Relaxed structures from a DFT study of these cases:
- a single Rh adatom on bare MgO(100)
- a 2-atom Rh cluster on bare MgO(100)
- a 3-atom Rh cluster on bare MgO(100)
- a 4-atom Rh cluster on bare MgO(100)
- a 5-atom Rh cluster on bare MgO(100)
- a 6-atom Rh cluster on bare MgO(100)

They can include metastable forms and reference structures, such as a clean host or a free molecule. Learned potentials proposed many of the starting structures, and made any amorphous part.

A slab (Mg48O48Rh6, net moment 4 μB), relaxed in rev-vdW-DF2 with the first 32 atoms held:
102
Lattice="11.8655 0 0 0 11.8655 0 0 0 22.7" pbc="T T F"
O 1.465 1.476 2
O 4.431 1.476 2
O 7.398 1.476 2
O 10.364 1.476 2
Mg 2.948 2.96 2.04
Mg 5.915 2.96 2.04
Mg 8.881 2.96 2.04
Mg 11.847 2.96 2.04
O 1.465 4.443 2
O 4.431 4.443 2
O 7.398 4.443 2
O 10.364 4.443 2
Mg 2.948 5.926 2.04
Mg 5.915 5.926 2.04
Mg 8.881 5.926 2.04
Mg 11.847 5.926 2.04
O 1.465 7.409 2
O 4.431 7.409 2
O 7.398 7.409 2
O 10.364 7.409 2
Mg 2.948 8.892 2.04
Mg 5.915 8.892 2.04
Mg 8.881 8.892 2.04
Mg 11.847 8.892 2.04
O 1.465 10.376 2
O 4.431 10.376 2
O 7.398 10.376 2
O 10.364 10.376 2
Mg 2.948 11.859 2.04
Mg 5.915 11.859 2.04
Mg 8.881 11.859 2.04
Mg 11.847 11.859 2.04
O 2.962 2.96 4.148
O 11.834 2.959 4.147
Mg 1.464 4.423 4.118
Mg 4.435 4.435 4.142
Mg 10.36 4.434 4.141
Mg 1.464 7.429 4.117
Mg 4.434 7.418 4.138
Mg 10.36 7.418 4.139
O 2.963 8.893 4.147
O 11.834 8.893 4.146
O 2.95 11.859 4.143
O 5.918 11.859 4.146
O 8.877 11.859 4.146
O 11.846 11.858 4.142
Mg 1.465 1.471 4.151
Mg 4.431 1.473 4.153
Mg 7.398 1.474 4.152
Mg 10.364 1.473 4.154
O 5.913 2.967 4.163
O 8.881 2.966 4.162
Mg 7.398 4.441 4.174
O 2.969 5.926 4.157
O 5.903 5.927 4.186
O 8.891 5.926 4.184
O 11.827 5.926 4.155
Mg 7.398 7.411 4.174
O 5.913 8.885 4.163
O 8.882 8.886 4.162
Mg 1.465 10.381 4.151
Mg 4.432 10.379 4.153
Mg 7.398 10.378 4.152
Mg 10.364 10.379 4.154
O 1.464 7.451 6.147
O 1.464 4.401 6.152
O 1.466 1.455 6.276
O 4.436 1.468 6.284
O 7.397 1.465 6.298
O 10.36 1.466 6.281
Mg 2.931 2.907 6.306
Mg 5.934 2.923 6.298
Mg 8.861 2.92 6.301
Mg 11.864 2.904 6.308
O 7.4 4.433 6.305
Mg 0.039 5.928 6.251
Mg 2.89 5.928 6.254
Mg 5.951 5.926 6.335
Mg 8.841 5.926 6.332
O 7.4 7.42 6.307
Mg -0.001 8.946 6.306
Mg 2.931 8.943 6.306
Mg 5.933 8.93 6.298
Mg 8.862 8.932 6.302
O 1.466 10.396 6.279
O 4.436 10.385 6.283
O 7.397 10.387 6.298
O 10.36 10.385 6.282
Mg 2.95 11.858 6.271
Mg 5.911 11.859 6.27
Mg 8.885 11.859 6.271
Mg 11.845 11.858 6.271
O 4.466 4.412 6.367
O 10.327 4.41 6.352
O 4.465 7.441 6.372
O 10.329 7.441 6.357
Rh 3.819 4.692 8.45
Rh 10.918 4.679 8.424
Rh 10.918 7.166 8.432
Rh 3.818 7.16 8.459
Rh 1.43 4.701 8.581
Rh 1.43 7.143 8.599

A slab (Mg48O48Rh6, net moment 6 μB), relaxed in PBEsol with the first 32 atoms held:
102
Lattice="11.8655 0 0 0 11.8655 0 0 0 22.7" pbc="T T F"
O 1.465 1.476 2
O 4.431 1.476 2
O 7.398 1.476 2
O 10.364 1.476 2
Mg 2.948 2.96 2.04
Mg 5.915 2.96 2.04
Mg 8.881 2.96 2.04
Mg 11.847 2.96 2.04
O 1.465 4.443 2
O 4.431 4.443 2
O 7.398 4.443 2
O 10.364 4.443 2
Mg 2.948 5.926 2.04
Mg 5.915 5.926 2.04
Mg 8.881 5.926 2.04
Mg 11.847 5.926 2.04
O 1.465 7.409 2
O 4.431 7.409 2
O 7.398 7.409 2
O 10.364 7.409 2
Mg 2.948 8.892 2.04
Mg 5.915 8.892 2.04
Mg 8.881 8.892 2.04
Mg 11.847 8.892 2.04
O 1.465 10.376 2
O 4.431 10.376 2
O 7.398 10.376 2
O 10.364 10.376 2
Mg 2.948 11.859 2.04
Mg 5.915 11.859 2.04
Mg 8.881 11.859 2.04
Mg 11.847 11.859 2.04
Mg 1.473 1.465 4.124
Mg 4.432 1.475 4.139
Mg 7.397 1.475 4.139
Mg 10.356 1.465 4.124
O 5.915 2.96 4.131
Mg 4.432 4.444 4.139
Mg 7.397 4.444 4.139
Mg 1.473 4.454 4.124
Mg 10.356 4.455 4.125
O 2.949 5.927 4.134
O 5.915 5.928 4.129
O 8.88 5.927 4.134
O 11.847 5.921 4.144
Mg 1.467 7.413 4.135
Mg 4.434 7.412 4.13
Mg 7.395 7.412 4.131
Mg 10.362 7.413 4.135
O 2.952 8.892 4.126
O 5.915 8.892 4.127
O 8.877 8.892 4.126
O 11.847 8.892 4.127
Mg 1.467 10.372 4.134
Mg 4.434 10.373 4.13
Mg 7.395 10.373 4.131
Mg 10.362 10.372 4.134
O 2.949 11.858 4.134
O 5.915 11.857 4.129
O 8.88 11.858 4.134
O 11.847 11.864 4.144
O 2.936 2.96 4.154
O 8.893 2.96 4.154
O 11.847 2.96 4.16
O 1.491 1.419 6.245
O 10.338 1.419 6.245
Mg 5.915 2.959 6.234
Mg 11.848 2.959 6.219
O 1.491 4.5 6.245
O 10.338 4.5 6.245
Mg 5.914 5.93 6.23
Mg 2.979 5.963 6.243
Mg 8.85 5.962 6.243
Mg 2.952 8.892 6.228
Mg 5.915 8.893 6.227
Mg 8.877 8.892 6.228
Mg 11.847 8.893 6.23
Mg 2.979 11.822 6.243
Mg 8.851 11.822 6.243
Mg 5.914 11.855 6.23
O 4.441 1.468 6.259
O 7.388 1.468 6.259
Mg 3.006 2.96 6.286
Mg 8.823 2.96 6.286
O 4.441 4.451 6.259
O 7.388 4.451 6.259
Mg 11.847 6.001 6.269
O 1.474 7.426 6.253
O 4.439 7.417 6.262
O 7.39 7.417 6.262
O 10.355 7.426 6.253
O 1.474 10.358 6.253
O 4.439 10.368 6.261
O 7.39 10.368 6.262
O 10.355 10.358 6.253
Mg 11.847 11.783 6.269
Rh 1.2 1.734 8.382
Rh 10.629 1.734 8.381
Rh 1.2 4.185 8.381
Rh 10.629 4.185 8.381
Rh 1.147 2.96 10.454
Rh 10.684 2.96 10.454

A slab (Mg48O48Rh6, net moment 6 μB), relaxed in rev-vdW-DF2 with the first 32 atoms held:
102
Lattice="11.8655 0 0 0 11.8655 0 0 0 22.7" pbc="T T F"
O 1.465 1.476 2
O 4.431 1.476 2
O 7.398 1.476 2
O 10.364 1.476 2
Mg 2.948 2.96 2.04
Mg 5.915 2.96 2.04
Mg 8.881 2.96 2.04
Mg 11.847 2.96 2.04
O 1.465 4.443 2
O 4.431 4.443 2
O 7.398 4.443 2
O 10.364 4.443 2
Mg 2.948 5.926 2.04
Mg 5.915 5.926 2.04
Mg 8.881 5.926 2.04
Mg 11.847 5.926 2.04
O 1.465 7.409 2
O 4.431 7.409 2
O 7.398 7.409 2
O 10.364 7.409 2
Mg 2.948 8.892 2.04
Mg 5.915 8.892 2.04
Mg 8.881 8.892 2.04
Mg 11.847 8.892 2.04
O 1.465 10.376 2
O 4.431 10.376 2
O 7.398 10.376 2
O 10.364 10.376 2
Mg 2.948 11.859 2.04
Mg 5.915 11.859 2.04
Mg 8.881 11.859 2.04
Mg 11.847 11.859 2.04
Mg 1.472 1.466 4.141
Mg 10.357 1.466 4.141
O 5.915 2.96 4.148
Mg 1.472 4.453 4.141
Mg 10.357 4.453 4.142
O 2.949 5.927 4.15
O 5.915 5.928 4.147
O 8.88 5.927 4.15
Mg 4.434 7.412 4.146
Mg 7.395 7.412 4.147
O 2.951 8.892 4.144
O 5.915 8.892 4.144
O 8.878 8.892 4.144
O 11.847 8.892 4.144
Mg 1.467 10.372 4.15
Mg 4.434 10.373 4.146
Mg 7.395 10.373 4.147
O 2.949 11.858 4.15
O 5.915 11.857 4.147
O 8.88 11.858 4.15
Mg 4.432 1.475 4.155
Mg 7.397 1.475 4.155
O 2.938 2.96 4.168
O 8.892 2.96 4.168
O 11.847 2.96 4.18
Mg 4.432 4.444 4.155
Mg 7.397 4.444 4.155
O 11.847 5.922 4.158
Mg 1.467 7.413 4.15
Mg 10.362 7.413 4.15
Mg 10.362 10.372 4.15
O 11.847 11.863 4.158
O 1.488 1.424 6.277
O 10.341 1.424 6.277
O 4.439 1.469 6.289
O 7.39 1.469 6.289
Mg 3.003 2.96 6.318
Mg 5.915 2.959 6.271
Mg 8.826 2.96 6.318
Mg 11.847 2.959 6.264
O 1.488 4.495 6.277
O 4.439 4.45 6.289
O 7.39 4.45 6.289
O 10.341 4.495 6.277
Mg 5.914 5.929 6.268
Mg 2.977 5.961 6.277
Mg 8.852 5.961 6.277
Mg 11.847 5.998 6.3
O 1.472 7.424 6.283
O 4.438 7.416 6.291
O 7.391 7.416 6.291
O 10.356 7.424 6.283
Mg 2.951 8.892 6.265
Mg 5.915 8.893 6.264
Mg 8.878 8.892 6.265
Mg 11.847 8.893 6.267
O 1.472 10.36 6.283
O 4.438 10.369 6.291
O 7.391 10.369 6.291
O 10.357 10.36 6.283
Mg 2.977 11.824 6.277
Mg 8.852 11.824 6.277
Mg 11.847 11.787 6.3
Mg 5.914 11.856 6.268
Rh 1.213 1.722 8.454
Rh 10.616 1.722 8.454
Rh 1.213 4.197 8.454
Rh 10.616 4.197 8.454
Rh 1.158 2.96 10.55
Rh 10.673 2.96 10.55
